Relaxed structures: In0.125Al0.3125Ga0.5625As/In0.125Al0.0625Ga0.8125As0.75P0.25 on GaAs(001)

Each layer is strained to the substrate's lattice, and an alloy is one quasirandom cell.

Bulk In0.125Al0.0625Ga0.8125As0.75P0.25, strained in its (001) plane (1 Al, 12 As, 13 Ga, 2 In and 4 P atoms), relaxed in r2SCAN+rVV10:
32
Lattice="7.9917 0 0 0 7.9917 0 0 0 11.3054" pbc="T T T"
Ga 4.027 4.019 0.724
Ga 4.026 7.96 0.73
Ga 7.956 0.012 0.761
Al 7.947 3.979 0.758
As 2.017 0.006 2.104
As 2 3.989 2.128
P 5.979 4.002 2.106
P 5.97 7.984 2.086
Ga 5.963 1.984 3.423
Ga 5.974 6.008 3.436
Ga 2.022 1.977 3.509
Ga 2.015 6.017 3.521
As 7.978 1.904 4.823
As 7.968 6.093 4.85
As 4.003 1.993 4.913
As 4.018 6.004 4.936
In 0.021 3.99 6.334
Ga 3.989 3.984 6.331
Ga 4.033 0.019 6.36
Ga 7.959 0.014 6.359
P 5.993 0.085 7.695
As 5.902 3.911 7.787
As 2.007 7.984 7.783
As 2.1 4.009 7.876
Ga 5.977 1.932 9.167
Ga 2.014 1.978 9.234
In 5.945 6.057 9.208
Ga 2.061 6.018 9.281
As 4.019 1.972 10.635
As 7.966 1.99 10.612
As 0.071 5.995 10.696
P 3.933 6.008 10.72

A superlattice of the two layers (11 Al, 42 As, 33 Ga, 4 In and 6 P atoms), relaxed in r2SCAN:
96
Lattice="7.9917 0 0 0 7.9917 0 0 0 34.2533" pbc="T T T"
Ga 4.007 3.999 0.677
Ga 7.979 3.995 0.716
Ga 4.007 7.983 0.717
Al 7.981 7.987 0.719
As 2.02 3.996 2.11
As 5.97 4.009 2.123
As 1.997 7.984 2.146
As 5.994 7.974 2.156
Al 2.022 2.012 3.549
Ga 5.972 2.013 3.53
Al 2.019 5.972 3.565
Al 5.97 5.974 3.582
As 7.978 2.082 4.907
As 0 5.895 4.946
As 4.013 1.99 5.002
As 3.993 5.995 5.042
Ga 7.965 3.969 6.447
Al 4.019 0.015 6.466
In 7.966 0.01 6.46
Ga 4.011 3.973 6.452
As 1.991 3.905 7.834
As 2.094 0.099 7.927
As 5.988 3.991 7.929
As 5.897 7.984 8.026
Ga 2.013 2.026 9.392
Ga 5.977 2.015 9.405
In 2.007 5.972 9.396
Ga 5.971 5.966 9.416
As 0.003 2 10.814
As 3.99 2.025 10.853
As 4.076 5.976 10.945
As 7.899 5.995 10.908
Ga 4.008 0.026 12.295
Al 7.979 0.024 12.283
Ga 4.006 3.977 12.332
Ga 7.978 3.974 12.282
As 1.991 0.006 13.712
As 6 0.026 13.726
As 1.982 3.994 13.725
As 6.007 3.977 13.736
Al 1.99 5.998 15.147
Al 6.001 5.998 15.123
Al 1.99 1.998 15.153
Ga 6 2.002 15.167
As 4.012 5.984 16.544
As 4 2.012 16.569
As 7.987 2.005 16.594
As 7.975 5.993 16.569
Ga 4.041 4.005 18.006
Al 7.944 4.007 18.014
Ga 4.048 7.988 17.956
Ga 7.94 7.989 18.001
As 2.022 7.984 19.332
P 5.971 0.001 19.351
As 1.999 4.012 19.39
P 5.991 4.003 19.386
Ga 5.976 1.986 20.705
Ga 5.973 6.014 20.711
Ga 2.017 1.973 20.752
Ga 2.021 6.028 20.793
As 7.991 1.906 22.105
As 7.971 6.1 22.128
As 3.997 1.994 22.178
As 4.019 6.008 22.218
Ga 4.033 0.025 23.643
Ga 7.961 0.016 23.648
In 0.027 3.995 23.625
Ga 3.987 3.983 23.615
P 5.991 0.086 24.987
As 5.9 3.91 25.081
As 2.011 7.984 25.079
As 2.105 4.01 25.178
Ga 5.973 1.929 26.47
Ga 2.021 1.973 26.539
In 5.942 6.059 26.513
Ga 2.068 6.022 26.591
As 7.966 1.986 27.913
As 4.021 1.961 27.957
As 0.072 5.997 28.005
P 3.935 6.019 28.047
Ga 4.031 4.016 29.344
Ga 7.959 0.015 29.383
Al 7.947 3.974 29.367
Ga 4.022 7.963 29.397
As 1.998 3.975 30.74
P 5.985 3.998 30.724
P 5.996 7.984 30.738
As 1.99 0.013 30.773
Ga 5.987 1.996 32.07
Ga 1.99 5.984 32.148
Ga 5.999 5.99 32.076
Ga 2 2.001 32.18
As 4.02 1.987 33.544
As 7.963 1.995 33.549
As 4.011 5.999 33.523
As 7.972 5.99 33.546
